Relaxed structures from a DFT study of the coincidence interface of Cu(111) with C-terminated 3C-SiC(-1-1-1)

They can include metastable forms and reference structures, such as a clean host or a free molecule. Learned potentials proposed many of the starting structures, and made any amorphous part.

A slab (C36Cu51Si36), relaxed in r2SCAN with the first 18 atoms held:
123
Lattice="8.8487 2.1895 0 -6.3205 6.5684 0 0 0 28.7321" pbc="T T F"
C 0.003 0.001 22.105
C 2.953 0.731 22.105
C 5.903 1.46 22.105
C -2.103 2.19 22.105
C 0.846 2.92 22.105
C 3.796 3.65 22.105
C -4.21 4.38 22.105
C -1.261 5.11 22.105
C 1.689 5.839 22.105
Si 1.268 1.217 22.734
Si 4.217 1.947 22.734
Si 7.167 2.677 22.734
Si -0.839 3.407 22.734
Si 2.11 4.136 22.734
Si 5.06 4.866 22.734
Si -2.946 5.596 22.734
Si 0.003 6.326 22.734
Si 2.953 7.056 22.734
Cu 0.001 0.484 6.543
Cu -1.264 2.682 6.546
Cu 1.266 2.681 6.543
Cu 3.802 2.677 6.546
Cu 6.327 2.678 6.549
Cu -2.528 4.869 6.549
Cu 2.531 4.863 6.549
Cu 5.06 4.866 6.538
Cu -3.785 7.055 6.543
Cu 3.793 7.05 6.546
Cu 0 4.869 6.554
Cu -1.256 7.057 6.554
Cu 1.266 7.051 6.554
Cu 0 1.95 8.57
Cu 2.536 1.948 8.57
Cu 5.075 1.949 8.588
Cu 7.595 1.94 8.589
Cu -3.796 4.134 8.583
Cu -1.271 4.148 8.588
Cu 1.258 4.134 8.589
Cu 3.801 4.132 8.583
Cu 6.326 4.143 8.583
Cu -5.054 6.322 8.57
Cu -2.522 6.335 8.589
Cu 0.003 6.326 8.619
Cu 2.526 6.311 8.588
Cu 1.268 1.217 10.615
Cu 3.816 1.255 10.635
Cu -2.555 3.424 10.643
Cu -0.04 3.405 10.635
Cu 2.519 3.407 10.63
Cu 5.09 3.424 10.643
Cu 7.594 3.395 10.63
Cu -3.782 5.607 10.63
Cu 3.795 5.561 10.643
Cu 2.554 7.749 10.635
Cu -1.279 5.618 10.678
Cu 1.258 5.569 10.678
Cu 0.032 7.791 10.678
Cu 0.038 0.399 12.644
Cu -1.404 2.602 12.649
Cu 1.174 2.691 12.644
Cu 3.803 2.838 12.649
Cu 3.932 6.969 12.649
Cu -3.73 7.13 12.644
Cu 6.325 2.657 12.746
Cu -0.091 4.845 12.732
Cu -2.508 4.877 12.746
Cu 2.514 4.876 12.746
Cu 1.333 6.985 12.732
Cu -1.232 7.148 12.732
C 5.894 1.466 14.538
C 3.768 3.659 14.511
C -4.189 4.4 14.511
C 6.752 4.351 14.511
C -1.261 5.099 14.538
C 1.698 5.845 14.538
C 2.957 0.735 14.597
C 0.84 2.922 14.597
C -6.316 6.563 14.597
Si 5.06 4.866 15.031
Si 1.268 1.217 15.143
Si 4.203 1.966 15.135
Si -0.849 3.385 15.135
Si 0.003 6.326 15.125
Si 2.977 7.058 15.135
Si 7.175 2.673 15.152
Si 2.103 4.131 15.152
Si -2.947 5.605 15.152
C 5.06 4.866 17.01
C 0.003 6.326 17.048
C 1.268 1.217 17.073
C 4.216 1.954 17.059
C 7.162 2.673 17.066
C -0.845 3.403 17.059
C 2.109 4.142 17.066
C -2.941 5.594 17.066
C 2.959 7.053 17.059
Si -0.419 1.702 17.67
Si 2.53 2.436 17.67
Si 5.477 3.174 17.655
Si -2.532 3.885 17.655
Si 0.42 4.621 17.663
Si 3.385 5.351 17.655
Si -4.629 6.083 17.67
Si -1.682 6.817 17.663
Si 1.272 7.539 17.663
C -0.42 1.703 19.584
C 2.532 2.435 19.584
C 5.48 3.167 19.576
C -2.528 3.89 19.576
C 0.422 4.623 19.579
C 3.378 5.352 19.576
C -4.63 6.082 19.584
C -1.681 6.814 19.579
C 1.268 7.54 19.579
Si 2.954 0.732 20.191
Si 5.903 1.463 20.188
Si -2.105 2.191 20.19
Si 0.845 2.92 20.191
Si 3.797 3.651 20.19
Si -4.21 4.378 20.19
Si -1.263 5.109 20.188
Si 1.691 5.837 20.188
Si -6.317 6.568 20.191

A slab (C36Cu51Si36), relaxed in r2SCAN with the first 18 atoms held:
123
Lattice="8.8487 2.1895 0 -6.3205 6.5684 0 0 0 28.7321" pbc="T T F"
C 0.006 0.002 22.105
C 2.955 0.732 22.105
C 5.905 1.462 22.105
C -2.101 2.192 22.105
C 0.848 2.922 22.105
C 3.798 3.651 22.105
C -4.208 4.381 22.105
C -1.259 5.111 22.105
C 1.691 5.841 22.105
Si 1.27 1.219 22.734
Si 4.219 1.949 22.734
Si 7.169 2.678 22.734
Si -0.837 3.408 22.734
Si 2.112 4.138 22.734
Si 5.062 4.868 22.734
Si -2.944 5.598 22.734
Si 0.006 6.327 22.734
Si 2.955 7.057 22.734
Cu -1.261 1.707 6.544
Cu 1.268 1.704 6.528
Cu 3.799 1.704 6.528
Cu 6.324 1.706 6.539
Cu -2.523 3.895 6.537
Cu 0.002 3.892 6.537
Cu 2.534 3.896 6.528
Cu 5.062 3.899 6.537
Cu -3.783 6.082 6.537
Cu -1.259 6.081 6.544
Cu 1.27 6.082 6.539
Cu 3.801 6.085 6.544
Cu 2.535 8.276 6.539
Cu 0.004 0.974 8.574
Cu 2.54 0.975 8.565
Cu -1.264 3.162 8.586
Cu 1.266 3.16 8.565
Cu 3.795 3.17 8.565
Cu 6.316 3.163 8.576
Cu 0.011 5.347 8.576
Cu -5.047 5.363 8.576
Cu -2.517 5.351 8.586
Cu 2.533 5.357 8.574
Cu 5.062 5.361 8.586
Cu -1.256 7.543 8.574
Cu 1.27 7.544 8.575
Cu -0.017 2.429 10.635
Cu 2.534 2.435 10.61
Cu 5.043 2.436 10.635
Cu 7.564 2.44 10.632
Cu -3.76 4.647 10.645
Cu -1.253 4.59 10.645
Cu 1.279 4.607 10.635
Cu 3.804 4.647 10.635
Cu 6.293 4.637 10.645
Cu -5.041 6.83 10.635
Cu -2.506 6.798 10.635
Cu 0.014 6.788 10.632
Cu 2.552 6.834 10.632
Cu 6.257 1.615 12.649
Cu 1.382 6.069 12.649
Cu 2.49 8.379 12.649
Cu 3.745 1.614 12.683
Cu -1.382 1.798 12.667
Cu 1.217 1.797 12.683
Cu 0.042 3.911 12.737
Cu 2.639 3.894 12.683
Cu 5.058 3.855 12.737
Cu -1.278 5.931 12.667
Cu -3.819 6.108 12.737
Cu 3.94 6.144 12.667
C 2.955 0.736 14.518
C 0.852 2.919 14.518
C 3.794 3.65 14.518
C -4.222 4.406 14.526
C 6.732 4.357 14.526
C -1.23 5.11 14.526
C 0 0.009 14.603
C 1.699 5.842 14.603
C -0.419 8.023 14.603
Si 1.269 1.216 15.145
Si 4.222 1.949 15.145
Si -0.857 3.396 15.096
Si 2.11 4.14 15.145
Si 5.061 4.89 15.096
Si -2.924 5.587 15.096
Si 7.161 2.676 15.151
Si 0.011 6.322 15.151
Si 2.957 7.065 15.151
C -0.838 3.405 17.036
C 5.06 4.87 17.036
C -2.941 5.598 17.036
C 1.274 1.224 17.061
C 4.212 1.95 17.061
C 7.167 2.679 17.073
C 2.115 4.131 17.061
C 0.006 6.326 17.073
C 2.956 7.059 17.073
Si -2.523 3.895 17.648
Si -0.417 1.707 17.663
Si 2.534 2.435 17.676
Si 5.481 3.169 17.661
Si 0.424 4.621 17.661
Si 3.378 5.355 17.663
Si -4.625 6.084 17.661
Si -1.68 6.812 17.663
Si 1.27 7.544 17.674
C -0.415 1.707 19.58
C 2.534 2.435 19.587
C 5.48 3.167 19.579
C -2.523 3.895 19.57
C 0.426 4.621 19.579
C 3.377 5.353 19.58
C -4.626 6.086 19.579
C -1.682 6.814 19.58
C 1.27 7.544 19.588
Si 0.007 0.003 20.19
Si 2.956 0.732 20.193
Si 5.903 1.463 20.19
Si -2.102 2.193 20.188
Si 0.848 2.921 20.193
Si 3.798 3.652 20.193
Si -4.207 4.381 20.188
Si -1.259 5.11 20.188
Si 1.691 5.839 20.19

A slab (C36Cu53Si36), relaxed in r2SCAN with the first 18 atoms held:
125
Lattice="8.8487 2.1895 0 -6.3205 6.5684 0 0 0 28.7321" pbc="T T F"
C 0.001 0.001 22.105
C 2.951 0.731 22.105
C 5.901 1.461 22.105
C -2.105 2.191 22.105
C 0.844 2.92 22.105
C 3.794 3.65 22.105
C -4.212 4.38 22.105
C -1.263 5.11 22.105
C 1.687 5.84 22.105
Si -0.42 1.704 22.734
Si 2.53 2.434 22.734
Si 5.479 3.164 22.734
Si -2.527 3.894 22.734
Si 0.423 4.623 22.734
Si 3.372 5.353 22.734
Si -4.634 6.083 22.734
Si -1.684 6.813 22.734
Si 1.265 7.543 22.734
Cu 1.002 3.919 6.184
Cu 2.266 6.183 6.218
Cu 0.986 8.375 6.235
Cu -0.258 1.777 6.28
Cu 2.29 1.784 6.312
Cu 4.774 1.82 6.316
Cu 3.514 4.009 6.316
Cu 6.044 4.011 6.309
Cu -5.298 6.183 6.274
Cu -0.285 6.183 6.251
Cu -1.519 3.994 6.356
Cu -2.781 6.178 6.398
Cu 4.786 6.195 6.358
Cu 1.002 5.304 8.122
Cu 2.271 7.657 8.237
Cu 1.041 1.061 8.325
Cu 7.308 3.271 8.301
Cu -0.282 7.661 8.284
Cu 3.556 1.058 8.45
Cu -0.249 3.215 8.352
Cu 2.296 3.226 8.357
Cu -2.811 3.284 8.38
Cu 4.764 3.302 8.355
Cu -1.485 5.447 8.439
Cu -4.061 5.451 8.432
Cu 3.479 5.48 8.385
Cu 1.023 6.604 9.995
Cu -0.247 0.402 10.3
Cu 6.011 2.641 10.349
Cu 1.078 2.511 10.404
Cu -1.555 2.581 10.388
Cu 3.576 2.485 10.526
Cu -0.236 4.639 10.508
Cu 2.307 4.629 10.485
Cu -2.803 4.756 10.511
Cu 4.746 4.803 10.461
Cu -4.063 6.887 10.525
Cu -1.42 6.903 10.543
Cu 3.427 6.947 10.5
Cu 0.976 7.854 11.778
Cu -0.243 1.963 12.339
Cu 6.036 4.321 12.467
Cu 2.284 1.756 12.617
Cu 5.028 1.825 12.606
Cu 1.063 3.878 12.598
Cu 3.628 3.905 12.568
Cu -1.551 4.144 12.585
Cu 2.225 6.004 12.575
Cu -5.611 6.266 12.586
Cu -2.829 6.306 12.618
Cu 4.682 6.38 12.552
Cu -0.267 6.089 12.755
Cu 7.234 2.654 13.478
C 0.86 2.923 14.492
C -1.25 5.111 14.495
C 1.683 5.833 14.534
C -3.374 7.294 14.485
C 5.894 1.474 14.593
C 3.791 3.652 14.556
C -4.21 4.376 14.552
C 6.741 4.367 14.582
C -6.311 6.563 14.608
Si 2.538 2.431 15.11
Si -2.526 3.896 15.096
Si 0.43 4.615 15.114
Si 3.375 5.354 15.111
Si -4.619 6.074 15.113
Si -1.696 6.811 15.103
Si -0.378 1.739 15.166
Si 5.436 3.182 15.19
Si 1.276 7.498 15.179
C 2.53 2.426 17.041
C -2.52 3.894 17.036
C 0.423 4.619 17.042
C 3.371 5.354 17.049
C -4.632 6.083 17.046
C -1.687 6.81 17.035
C -0.413 1.711 17.069
C 5.475 3.167 17.085
C 1.263 7.539 17.075
Si 1.273 1.213 17.668
Si 4.21 1.94 17.667
Si 7.167 2.68 17.673
Si -0.841 3.413 17.667
Si 2.111 4.134 17.654
Si 5.057 4.878 17.667
Si -2.948 5.593 17.654
Si -0.005 6.319 17.663
Si 2.957 7.054 17.667
C 1.267 1.216 19.581
C 4.214 1.944 19.58
C 7.167 2.678 19.583
C -0.841 3.408 19.58
C 2.109 4.134 19.573
C 5.059 4.87 19.581
C -2.947 5.595 19.574
C -0.001 6.323 19.578
C 2.952 7.056 19.581
Si 0.003 0 20.194
Si -2.105 2.192 20.193
Si 0.845 2.92 20.191
Si 3.794 3.65 20.189
Si -4.211 4.381 20.193
Si -1.264 5.109 20.193
Si 1.687 5.837 20.189
Si -3.369 7.296 20.193
Si -0.42 8.028 20.192

A slab (C36Cu49Si36), relaxed in r2SCAN with the first 18 atoms held:
121
Lattice="8.8487 2.1895 0 -6.3205 6.5684 0 0 0 28.7321" pbc="T T F"
C 2.934 0.736 22.105
C 5.884 1.466 22.105
C 8.834 2.196 22.105
C 0.828 2.925 22.105
C 3.777 3.655 22.105
C 6.727 4.385 22.105
C -1.279 5.115 22.105
C 1.67 5.845 22.105
C 4.62 6.574 22.105
Si -0.437 1.709 22.734
Si 2.513 2.439 22.734
Si 5.463 3.169 22.734
Si -2.543 3.898 22.734
Si 0.406 4.628 22.734
Si 3.356 5.358 22.734
Si -4.65 6.088 22.734
Si -1.701 6.818 22.734
Si 1.249 7.548 22.734
Cu 0.826 0.507 6.578
Cu -0.439 2.688 6.588
Cu 2.09 2.694 6.614
Cu 4.616 2.677 6.588
Cu 7.148 2.682 6.581
Cu -4.233 4.871 6.565
Cu -1.698 4.868 6.565
Cu 0.839 4.867 6.614
Cu 3.346 4.864 6.614
Cu 5.872 4.863 6.578
Cu -2.963 7.065 6.565
Cu -0.423 7.055 6.578
Cu 2.098 7.06 6.588
Cu 5.892 1.939 8.612
Cu -1.716 1.952 8.612
Cu 0.814 1.979 8.636
Cu 3.351 1.955 8.632
Cu -2.974 4.139 8.587
Cu -0.432 4.145 8.632
Cu 4.604 4.116 8.636
Cu -4.227 6.34 8.587
Cu -1.694 6.325 8.587
Cu 0.857 6.33 8.636
Cu 3.356 6.325 8.632
Cu 2.099 8.534 8.612
Cu 2.092 4.142 8.716
Cu 2.049 1.222 10.645
Cu 4.601 1.203 10.643
Cu -1.708 3.438 10.643
Cu -2.965 5.601 10.648
Cu -0.415 5.638 10.645
Cu 4.641 5.565 10.645
Cu 3.382 7.784 10.643
Cu -0.446 1.241 10.676
Cu 5.873 3.395 10.676
Cu 0.848 7.79 10.676
Cu 3.334 3.366 10.801
Cu 0.799 3.454 10.801
Cu 2.143 5.605 10.801
Cu -4.226 4.734 12.632
Cu -1.583 4.943 12.632
Cu -3.085 7.127 12.632
Cu 0.886 1.947 12.739
Cu 5.804 1.864 12.651
Cu -1.737 2.066 12.651
Cu 4.595 4.194 12.739
Cu 0.794 6.283 12.739
Cu 2.208 8.495 12.651
Cu 2.092 4.142 12.914
C 0.861 2.915 14.532
C 3.769 3.689 14.532
C 1.645 5.821 14.532
C 2.944 0.737 14.565
C 5.884 1.462 14.58
C 8.837 2.197 14.58
C 6.724 4.387 14.58
C -1.284 5.106 14.565
C 4.614 6.583 14.565
Si -0.433 1.711 15.117
Si 2.542 2.433 15.109
Si 5.459 3.17 15.117
Si -2.554 3.901 15.11
Si 0.387 4.607 15.109
Si 3.347 5.386 15.109
Si -4.643 6.096 15.11
Si -1.697 6.808 15.11
Si 1.249 7.544 15.117
C 2.525 2.443 17.049
C 0.404 4.616 17.049
C 3.347 5.366 17.049
C -0.432 1.713 17.055
C 5.457 3.17 17.055
C -2.549 3.897 17.056
C -4.649 6.093 17.056
C -1.697 6.814 17.056
C 1.251 7.542 17.055
Si 1.255 1.227 17.649
Si 7.148 2.682 17.645
Si 2.092 4.142 17.647
Si 5.034 4.875 17.649
Si -0.015 6.324 17.649
Si 4.203 1.947 17.655
Si -0.864 3.411 17.655
Si -2.965 5.601 17.652
Si 2.936 7.067 17.655
C 1.251 1.225 19.578
C 4.2 1.951 19.581
C 7.148 2.682 19.575
C -0.86 3.411 19.581
C 2.092 4.142 19.576
C 5.038 4.872 19.578
C -2.965 5.601 19.581
C -0.014 6.328 19.578
C 2.935 7.063 19.581
Si 2.935 0.736 20.182
Si 5.886 1.464 20.18
Si 8.834 2.198 20.18
Si 0.827 2.927 20.181
Si 3.776 3.654 20.181
Si 6.724 4.385 20.18
Si -1.28 5.114 20.182
Si 1.672 5.844 20.181
Si 4.62 6.575 20.182

A slab (C36Cu49Si36), relaxed in r2SCAN with the first 18 atoms held:
121
Lattice="8.8487 2.1895 0 -6.3205 6.5684 0 0 0 28.7321" pbc="T T F"
C 2.935 0.737 22.105
C 5.885 1.467 22.105
C 8.834 2.197 22.105
C 0.828 2.926 22.105
C 3.778 3.656 22.105
C 6.727 4.386 22.105
C -1.278 5.116 22.105
C 1.671 5.846 22.105
C 4.621 6.576 22.105
Si -0.436 1.71 22.734
Si 2.514 2.44 22.734
Si 5.463 3.17 22.734
Si -2.543 3.899 22.734
Si 0.407 4.629 22.734
Si 3.357 5.359 22.734
Si -4.649 6.089 22.734
Si -1.7 6.819 22.734
Si 1.25 7.549 22.734
Cu -0.202 1.357 6.623
Cu 2.317 1.357 6.58
Cu 4.848 1.367 6.575
Cu -1.454 3.549 6.592
Cu 3.592 3.55 6.562
Cu 6.132 3.549 6.595
Cu 1.064 3.554 6.569
Cu -5.261 5.741 6.589
Cu -2.732 5.741 6.578
Cu 2.329 5.749 6.562
Cu 4.865 5.737 6.578
Cu -0.201 5.755 6.57
Cu 1.063 7.943 6.596
Cu -2.702 2.815 8.622
Cu -0.183 2.822 8.642
Cu 2.321 2.817 8.598
Cu 4.865 2.827 8.613
Cu -3.993 4.996 8.619
Cu -1.462 5.025 8.603
Cu 1.062 5.025 8.588
Cu 3.589 5.004 8.585
Cu -2.747 7.197 8.608
Cu -0.216 7.231 8.614
Cu 2.323 7.213 8.622
Cu 1.059 0.612 8.656
Cu 7.391 2.821 8.693
Cu 3.605 2.113 10.628
Cu -0.187 4.302 10.646
Cu 4.861 4.315 10.639
Cu 3.534 6.431 10.649
Cu 1.015 6.491 10.627
Cu 1.12 2.049 10.693
Cu -2.726 4.27 10.66
Cu 2.303 4.264 10.652
Cu -3.99 6.428 10.704
Cu -1.467 6.503 10.656
Cu -1.396 2.108 10.753
Cu 6.111 2.158 10.772
Cu 2.328 8.62 10.802
Cu 3.654 3.596 12.606
Cu -1.452 5.025 12.637
Cu 2.078 5.729 12.629
Cu 0.15 2.981 12.69
Cu -4.127 4.797 12.657
Cu 6.126 4.913 12.702
Cu -0.157 7.246 12.709
Cu -2.745 7.328 12.657
Cu 1.115 0.574 12.817
Cu 7.504 2.86 12.879
C -0.016 0.048 14.538
C 2.919 0.741 14.545
C -0.416 8.014 14.548
C 0.808 2.93 14.564
C 3.775 3.649 14.553
C -4.217 4.384 14.584
C 6.724 4.36 14.552
C -1.278 5.111 14.592
C 1.685 5.851 14.55
Si 2.498 2.45 15.084
Si 5.45 3.145 15.09
Si -2.537 3.893 15.13
Si 0.419 4.639 15.097
Si 3.366 5.351 15.1
Si -4.65 6.084 15.125
Si -1.702 6.814 15.115
Si 1.276 7.544 15.102
Si -0.434 1.734 15.166
C 2.505 2.44 17.041
C 5.461 3.158 17.041
C 1.26 7.553 17.047
C -0.444 1.715 17.079
C -2.54 3.892 17.063
C 0.41 4.636 17.051
C 3.362 5.357 17.051
C -4.654 6.093 17.057
C -1.705 6.821 17.053
Si 4.19 1.954 17.645
Si 2.093 4.144 17.645
Si 5.042 4.863 17.648
Si -0.012 6.337 17.643
Si 1.249 1.228 17.657
Si 7.143 2.68 17.654
Si -0.853 3.423 17.663
Si -2.965 5.6 17.651
Si 2.938 7.057 17.653
C 1.249 1.224 19.582
C 4.196 1.954 19.576
C 7.147 2.682 19.581
C -0.856 3.416 19.586
C 2.093 4.143 19.577
C 5.043 4.869 19.578
C -2.965 5.602 19.578
C -0.014 6.335 19.575
C 2.936 7.061 19.58
Si 2.934 0.737 20.182
Si 5.882 1.467 20.181
Si 8.833 2.196 20.182
Si 0.83 2.928 20.183
Si 3.777 3.656 20.181
Si 6.728 4.386 20.182
Si -1.278 5.119 20.182
Si 1.671 5.846 20.18
Si 4.621 6.573 20.181

A slab (C36Cu50Si36), relaxed in r2SCAN with the first 18 atoms held:
122
Lattice="8.8487 2.1895 0 -6.3205 6.5684 0 0 0 28.7321" pbc="T T F"
C 2.941 0.732 22.105
C 5.89 1.462 22.105
C 8.84 2.192 22.105
C 0.834 2.922 22.105
C 3.784 3.651 22.105
C 6.733 4.381 22.105
C -1.273 5.111 22.105
C 1.677 5.841 22.105
C 4.626 6.571 22.105
Si -0.43 1.705 22.734
Si 2.52 2.435 22.734
Si 5.469 3.165 22.734
Si -2.537 3.895 22.734
Si 0.413 4.625 22.734
Si 3.362 5.354 22.734
Si -4.644 6.084 22.734
Si -1.694 6.814 22.734
Si 1.255 7.544 22.734
Cu 0.421 2.19 6.549
Cu 5.463 2.185 6.549
Cu -3.382 4.39 6.549
Cu 6.733 4.381 6.533
Cu 2.945 2.187 6.578
Cu 7.993 2.191 6.552
Cu -0.848 4.378 6.552
Cu 1.685 4.379 6.558
Cu 4.207 4.386 6.552
Cu -4.642 6.577 6.578
Cu -2.122 6.569 6.578
Cu 0.407 6.565 6.558
Cu 2.939 6.579 6.558
Cu -0.845 1.463 8.569
Cu 1.685 1.463 8.627
Cu 4.202 1.454 8.627
Cu 0.431 3.644 8.583
Cu 5.467 3.645 8.569
Cu -2.119 3.656 8.569
Cu 2.956 3.652 8.606
Cu -3.385 5.847 8.627
Cu -0.858 5.827 8.606
Cu 1.677 5.841 8.584
Cu 4.203 5.86 8.583
Cu 0.397 8.019 8.583
Cu 2.933 8.043 8.606
Cu -0.865 2.938 10.604
Cu 6.754 2.926 10.604
Cu 0.41 5.088 10.637
Cu 2.962 5.12 10.637
Cu 5.462 5.091 10.604
Cu 1.659 7.314 10.637
Cu 2.941 0.732 10.741
Cu 0.405 0.791 10.684
Cu 1.711 2.938 10.682
Cu 4.26 2.899 10.684
Cu -4.675 5.133 10.682
Cu -2.163 5.075 10.684
Cu -0.854 7.263 10.682
Cu 6.733 4.381 12.578
Cu 1.677 5.841 12.634
Cu 0.353 3.52 12.662
Cu 3.119 3.692 12.677
Cu -0.905 5.667 12.677
Cu 4.349 5.855 12.662
Cu 0.329 8.148 12.662
Cu 2.817 8.164 12.677
Cu 4.233 1.401 12.809
Cu 1.715 1.517 12.809
Cu -3.446 5.847 12.809
C 2.941 0.732 14.546
C 5.866 1.471 14.53
C 0.838 2.895 14.53
C -4.202 4.398 14.53
C 6.733 4.381 14.532
C 3.766 3.661 14.567
C -1.256 5.122 14.567
C 1.677 5.841 14.605
C 2.52 8.74 14.567
Si -0.444 1.69 15.083
Si 2.519 2.449 15.15
Si 5.463 3.185 15.083
Si -2.517 3.89 15.083
Si 0.422 4.615 15.126
Si 3.366 5.367 15.126
Si -4.655 6.077 15.15
Si -1.682 6.807 15.15
Si 1.243 7.54 15.126
C -0.431 1.699 17.037
C 5.464 3.169 17.037
C -2.531 3.897 17.037
C 2.516 2.431 17.065
C 0.417 4.615 17.059
C 3.369 5.362 17.059
C -4.639 6.083 17.065
C -1.696 6.819 17.065
C 1.245 7.545 17.059
Si 7.148 2.683 17.647
Si -0.852 3.4 17.647
Si 5.055 4.871 17.647
Si 1.248 1.218 17.659
Si 4.208 1.956 17.659
Si 2.103 4.141 17.66
Si -2.953 5.591 17.659
Si -0.008 6.322 17.66
Si 2.936 7.059 17.66
C 1.254 1.218 19.58
C 4.205 1.95 19.58
C 7.152 2.68 19.576
C -0.851 3.405 19.576
C 2.101 4.139 19.581
C 5.05 4.869 19.576
C -2.957 5.596 19.58
C -0.009 6.325 19.581
C 2.939 7.059 19.581
Si 2.941 0.732 20.184
Si 5.891 1.462 20.184
Si 8.837 2.193 20.185
Si 0.834 2.922 20.184
Si 3.787 3.653 20.185
Si 6.733 4.381 20.184
Si -1.272 5.107 20.185
Si 1.677 5.841 20.187
Si 4.626 6.57 20.184

A slab (C36Cu50Si36), relaxed in r2SCAN with the first 18 atoms held:
122
Lattice="8.8487 2.1895 0 -6.3205 6.5684 0 0 0 28.7321" pbc="T T F"
C 0.83 2.915 22.105
C 3.78 3.645 22.105
C 6.73 4.375 22.105
C -1.276 5.105 22.105
C 1.673 5.835 22.105
C 4.623 6.565 22.105
C -3.383 7.294 22.105
C -0.434 8.024 22.105
C 2.516 8.754 22.105
Si -0.434 1.699 22.734
Si 2.516 2.429 22.734
Si 5.465 3.159 22.734
Si -2.541 3.888 22.734
Si 0.409 4.618 22.734
Si 3.359 5.348 22.734
Si -4.647 6.078 22.734
Si -1.698 6.808 22.734
Si 1.252 7.538 22.734
Cu -1.699 1.942 6.57
Cu 0.83 1.948 6.572
Cu 3.364 1.941 6.569
Cu 5.887 1.941 6.57
Cu -2.968 4.129 6.551
Cu -0.437 4.128 6.569
Cu 2.095 4.132 6.568
Cu 4.618 4.128 6.572
Cu -4.225 6.328 6.551
Cu -1.692 6.317 6.551
Cu 0.836 6.319 6.572
Cu 3.357 6.326 6.569
Cu 2.095 8.512 6.57
Cu -0.434 1.217 8.61
Cu 2.102 1.224 8.604
Cu 4.639 1.199 8.6
Cu -1.718 3.395 8.6
Cu 0.831 3.401 8.613
Cu 3.359 3.403 8.613
Cu 5.883 3.399 8.61
Cu -2.962 5.591 8.571
Cu -0.427 5.579 8.604
Cu 2.094 5.591 8.613
Cu 4.609 5.592 8.604
Cu 0.835 7.779 8.61
Cu 3.363 7.802 8.6
Cu -4.203 4.896 10.628
Cu -1.739 4.864 10.628
Cu -2.944 7.014 10.628
Cu 0.867 0.533 10.674
Cu 4.62 2.62 10.658
Cu -0.477 2.701 10.658
Cu 2.113 2.681 10.693
Cu 7.151 2.672 10.666
Cu 0.829 4.841 10.693
Cu 3.342 4.873 10.693
Cu 5.825 4.868 10.674
Cu -0.409 6.994 10.674
Cu 2.141 7.074 10.658
Cu 5.9 1.804 12.649
Cu -1.824 2 12.649
Cu 2.207 8.591 12.649
Cu 3.257 1.624 12.696
Cu 0.714 2.119 12.696
Cu 4.528 3.943 12.696
Cu -0.659 4.379 12.696
Cu 1.041 6.334 12.696
Cu 3.685 6.393 12.696
Cu 2.095 4.132 12.84
Cu -2.962 5.591 12.799
C -1.294 5.084 14.506
C 4.613 6.59 14.506
C -3.356 7.29 14.506
C 8.835 2.197 14.586
C 0.845 2.915 14.563
C 3.774 3.658 14.563
C 6.72 4.368 14.586
C 1.665 5.823 14.563
C -0.423 8.02 14.586
Si -0.442 1.701 15.139
Si 2.53 2.414 15.133
Si 5.469 3.15 15.139
Si -2.559 3.879 15.09
Si 0.389 4.614 15.133
Si 3.365 5.367 15.133
Si -4.646 6.099 15.09
Si -1.681 6.796 15.09
Si 1.258 7.544 15.139
C -2.552 3.889 17.039
C -4.642 6.087 17.039
C -1.693 6.798 17.039
C -0.433 1.704 17.067
C 2.522 2.426 17.055
C 5.461 3.157 17.067
C 0.403 4.614 17.055
C 3.358 5.355 17.055
C 1.256 7.535 17.067
Si -2.962 5.591 17.646
Si 1.253 1.213 17.659
Si 4.206 1.931 17.657
Si 7.151 2.672 17.663
Si -0.867 3.403 17.657
Si 2.095 4.132 17.653
Si 5.043 4.863 17.659
Si -0.013 6.32 17.659
Si 2.944 7.061 17.657
C 1.253 1.213 19.58
C 4.202 1.938 19.579
C 7.151 2.672 19.583
C -0.859 3.404 19.579
C 2.095 4.132 19.575
C 5.043 4.862 19.58
C -2.962 5.591 19.574
C -0.012 6.32 19.58
C 2.941 7.054 19.579
Si 8.837 2.187 20.187
Si 0.828 2.917 20.184
Si 3.78 3.643 20.184
Si 6.728 4.375 20.187
Si -1.278 5.106 20.185
Si 1.675 5.836 20.184
Si 4.624 6.566 20.185
Si -3.383 7.292 20.185
Si -0.433 8.023 20.187
